Relaxed crystal structures

BaAu2Si2 (I4/mmm), relaxed in r2SCAN:
{"group": "I4/mmm", "cell": {"a": 4.56, "c": 10.259}, "sites": [["Ba", "2a", 0, 0, 0], ["Au", "4d", 0, 0.5, 0.25], ["Si", "4e", 0, 0, 0.3789]]}

Tc2RuSi2 (I4/mmm), relaxed in r2SCAN:
{"group": "I4/mmm", "cell": {"a": 2.905, "c": 15.223}, "sites": [["Ru", "2a", 0, 0, 0], ["Tc", "4e", 0, 0, 0.1937], ["Si", "4e", 0, 0, 0.4039]]}

Tc2RhSi2 (I4/mmm), relaxed in r2SCAN:
{"group": "I4/mmm", "cell": {"a": 2.931, "c": 15.149}, "sites": [["Rh", "2a", 0, 0, 0], ["Tc", "4e", 0, 0, 0.1912], ["Si", "4e", 0, 0, 0.3988]]}

TcRu2Si2 (I4mm), relaxed in r2SCAN:
{"group": "I4mm", "cell": {"a": 2.891, "c": 15.241}, "sites": [["Ru", "2a", 0, 0, 0], ["Tc", "2a", 0, 0, 0.1912], ["Ru", "2a", 0, 0, 0.8114], ["Si", "2a", 0, 0, 0.4026], ["Si", "2a", 0, 0, 0.5968]]}

Tc2RhSi2 (I4/mmm), relaxed in PBEsol:
{"group": "I4/mmm", "cell": {"a": 2.92, "c": 15.141}, "sites": [["Rh", "2a", 0, 0, 0], ["Tc", "4e", 0, 0, 0.1917], ["Si", "4e", 0, 0, 0.3993]]}

MoTc2Si2 (I4mm), relaxed in PBEsol:
{"group": "I4mm", "cell": {"a": 2.971, "c": 15.032}, "sites": [["Tc", "2a", 0, 0, 0], ["Mo", "2a", 0, 0, 0.2002], ["Tc", "2a", 0, 0, 0.8045], ["Si", "2a", 0, 0, 0.4036], ["Si", "2a", 0, 0, 0.5934]]}

Tc2RuSi2 (I4mm), relaxed in r2SCAN:
{"group": "I4mm", "cell": {"a": 2.903, "c": 15.29}, "sites": [["Tc", "2a", 0, 0, 0], ["Tc", "2a", 0, 0, 0.1935], ["Ru", "2a", 0, 0, 0.809], ["Si", "2a", 0, 0, 0.4041], ["Si", "2a", 0, 0, 0.5949]]}

Re2OsSi2 (I4/mmm), relaxed in PBEsol:
{"group": "I4/mmm", "cell": {"a": 2.916, "c": 15.416}, "sites": [["Os", "2a", 0, 0, 0], ["Re", "4e", 0, 0, 0.1939], ["Si", "4e", 0, 0, 0.4046]]}

Re2TcSi2 (I4/mmm), relaxed in r2SCAN:
{"group": "I4/mmm", "cell": {"a": 2.917, "c": 15.473}, "sites": [["Tc", "2a", 0, 0, 0], ["Re", "4e", 0, 0, 0.1944], ["Si", "4e", 0, 0, 0.4063]]}

Tc3Si2 (I4/mmm), relaxed in r2SCAN:
{"group": "I4/mmm", "cell": {"a": 2.92, "c": 15.257}, "sites": [["Tc", "2a", 0, 0, 0], ["Tc", "4e", 0, 0, 0.1951], ["Si", "4e", 0, 0, 0.4051]]}

Tc2AlSi2 (I4/mmm), relaxed in PBEsol:
{"group": "I4/mmm", "cell": {"a": 3.088, "c": 13.754}, "sites": [["Al", "2a", 0, 0, 0], ["Tc", "4e", 0, 0, 0.3853], ["Si", "4e", 0, 0, 0.1997]]}

Tc2ZnSi2 (I4/mmm), relaxed in r2SCAN:
{"group": "I4/mmm", "cell": {"a": 3.098, "c": 13.825}, "sites": [["Zn", "2a", 0, 0, 0], ["Tc", "4e", 0, 0, 0.3817], ["Si", "4e", 0, 0, 0.1999]]}

Tc2ZnSi2 (I4/mmm), relaxed in PBEsol:
{"group": "I4/mmm", "cell": {"a": 3.091, "c": 13.743}, "sites": [["Zn", "2a", 0, 0, 0], ["Tc", "4e", 0, 0, 0.3826], ["Si", "4e", 0, 0, 0.1995]]}

Mo2AlSi2 (I4/mmm), relaxed in r2SCAN:
{"group": "I4/mmm", "cell": {"a": 3.174, "c": 14.063}, "sites": [["Al", "2a", 0, 0, 0], ["Mo", "4e", 0, 0, 0.3871], ["Si", "4e", 0, 0, 0.201]]}

Tc2BeSi2 (I4/mmm), relaxed in r2SCAN:
{"group": "I4/mmm", "cell": {"a": 3.062, "c": 13.059}, "sites": [["Be", "2a", 0, 0, 0], ["Tc", "4e", 0, 0, 0.3916], ["Si", "4e", 0, 0, 0.1964]]}
